Relaxed structures: Fm-3m KI(110) on I-42d AgAlTe2(110)

3 cells of KI(110) on 2 of AgAlTe2(110), with [1-1-2] along [1-10]; the film is strained by +4.3% and −1.0% in the plane and −0.8% along its normal. The learned potential PET-MAD placed the film on the substrate, for up to three pairs of terminations. DFT then relaxed up to 6 Å on each side of the interface, with the rest of the substrate held and the rest of the film rigid, and the same atoms of each slab alone.

The interface (18 Ag, 18 Al, 24 I, 24 K and 36 Te atoms), relaxed in r2SCAN+rVV10:
120
Lattice="5.355 7.1874 0 -9.6467 7.1874 0 0 0 51.84" pbc="T T F"
Te 0.201 2.845 6.552
Te -1.945 10.032 6.552
Te -4.881 6.291 7.199
Te 2.62 6.29 7.199
Ag -0.341 0.499 7.82
Al 2.142 3.804 7.814
Ag -2.487 7.686 7.82
Al -0.003 10.992 7.814
Ag -0.656 3.458 9.101
Ag -2.802 10.646 9.101
Te -3.523 2.705 9.289
Te -5.669 9.892 9.289
Al -5.912 7.269 9.377
Al 1.588 7.269 9.377
Te -8.35 6.293 9.525
Te -0.849 6.293 9.525
Te -4.636 6.362 11.513
Te 2.865 6.362 11.513
Al 0 0 11.604
Ag -4.823 3.594 11.604
Ag 2.677 3.594 11.604
Al -2.146 7.187 11.604
Te 0.079 2.622 11.695
Te -2.067 9.81 11.695
Al -1.073 3.594 13.845
Te -0.994 6.216 13.754
Ag -5.896 7.187 13.845
Ag 1.605 7.187 13.845
Al -3.219 10.781 13.845
Te -3.14 13.403 13.754
Te -3.563 2.768 13.935
Te -5.709 9.956 13.935
Te 0.187 2.768 15.994
Te -1.959 9.956 15.994
Ag 0 0 16.085
Al -4.823 3.594 16.085
Al 2.677 3.594 16.085
Ag -2.146 7.187 16.085
Te -4.745 6.216 16.176
Te 2.756 6.216 16.176
Te -5.818 9.81 18.235
Te 1.683 9.81 18.235
Ag -1.073 3.594 18.326
Al -5.896 7.187 18.326
Al 1.605 7.187 18.326
Ag -3.219 10.781 18.326
Te -8.386 6.362 18.417
Te -0.886 6.362 18.417
Te -4.634 6.356 20.493
Te 2.875 6.355 20.488
Ag 2.627 3.586 20.556
Al -9.634 7.189 20.559
Al -2.139 7.187 20.558
Ag 0.5 10.768 20.575
Te 0.029 2.621 20.658
Te -2.111 9.813 20.672
Te -0.882 6.189 22.647
Te -3.058 13.434 22.679
Al -1.133 3.554 22.829
Al -3.322 10.815 22.796
Te -5.802 9.945 22.926
Te 1.735 9.866 22.907
Ag -5.698 7.147 22.961
Ag 1.854 7.064 22.993
Ag -2.876 7.552 23.984
Ag 4.651 7.312 24.285
Al 0.357 10.82 24.932
Te 0.04 2.755 25.018
Al 2.544 3.637 25.041
Te -2.181 10.061 25.002
Te -4.758 6.141 25.355
Te 2.526 6.159 25.509
K -0.862 6.591 26.471
I 0.888 9.656 27.27
I -6.124 9.866 27.34
K 4.076 8.02 28.02
K -5.871 6.606 28.378
I -0.916 4.135 28.683
I -8.429 6.974 30.501
K 1.66 3.636 30.562
I -3.399 7.189 30.602
I 1.807 7.193 30.613
K -3.224 10.611 30.592
K -3.458 3.517 30.683
I -0.983 3.508 33.04
K -5.807 7.102 33.04
K -0.806 7.102 33.04
K 4.194 7.102 33.04
I -5.629 10.695 33.04
I -0.629 10.695 33.04
K -3.484 3.508 35.5
K 1.517 3.508 35.5
I -8.307 7.102 35.5
I -3.306 7.102 35.5
I 1.694 7.102 35.5
K -3.129 10.696 35.5
I -0.983 3.508 37.961
K -5.807 7.102 37.961
K -0.806 7.102 37.961
K 4.194 7.102 37.961
I -5.629 10.695 37.961
I -0.629 10.695 37.961
K -3.484 3.508 40.422
K 1.517 3.508 40.422
I -8.307 7.102 40.422
I -3.306 7.102 40.422
I 1.694 7.102 40.422
K -3.129 10.696 40.422
I -0.982 3.51 42.88
K -5.81 7.109 42.93
K -0.809 7.109 42.93
K 4.191 7.109 42.93
I -5.628 10.697 42.88
I -0.627 10.697 42.88
K -3.481 3.514 45.206
K 1.519 3.513 45.206
K -3.127 10.701 45.206
I -8.311 7.108 45.314
I -3.311 7.108 45.314
I 1.69 7.108 45.314

The strained slab of Fm-3m KI(110) alone (24 I and 24 K atoms), relaxed in r2SCAN+rVV10:
48
Lattice="5.355 7.1874 0 -9.6467 7.1874 0 0 0 30.24" pbc="T T F"
I -0.975 3.533 6.537
I -5.621 10.721 6.537
I -0.62 10.721 6.537
K -5.795 7.125 6.645
K -0.794 7.125 6.645
K 4.206 7.125 6.645
K -3.475 3.532 8.921
K 1.525 3.532 8.921
K -3.121 10.72 8.921
I -8.299 7.127 8.969
I -3.298 7.127 8.969
I 1.703 7.127 8.969
I -0.976 3.535 11.429
K -5.799 7.129 11.429
K -0.798 7.128 11.429
K 4.202 7.128 11.429
I -5.622 10.722 11.429
I -0.621 10.722 11.429
K -3.476 3.535 13.89
K 1.525 3.535 13.89
I -8.299 7.129 13.89
I -3.299 7.128 13.89
I 1.702 7.128 13.89
K -3.121 10.722 13.89
I -0.976 3.535 16.35
K -5.799 7.129 16.35
K -0.798 7.128 16.35
K 4.202 7.128 16.35
I -5.622 10.722 16.35
I -0.621 10.722 16.35
K -3.476 3.535 18.811
K 1.525 3.535 18.811
I -8.299 7.129 18.811
I -3.299 7.128 18.811
I 1.702 7.128 18.811
K -3.121 10.722 18.811
I -0.974 3.536 21.269
K -5.802 7.136 21.319
K -0.802 7.136 21.319
K 4.199 7.136 21.319
I -5.62 10.724 21.269
I -0.62 10.724 21.269
K -3.474 3.54 23.595
K 1.527 3.54 23.595
K -3.119 10.727 23.595
I -8.304 7.134 23.703
I -3.303 7.134 23.703
I 1.697 7.134 23.703
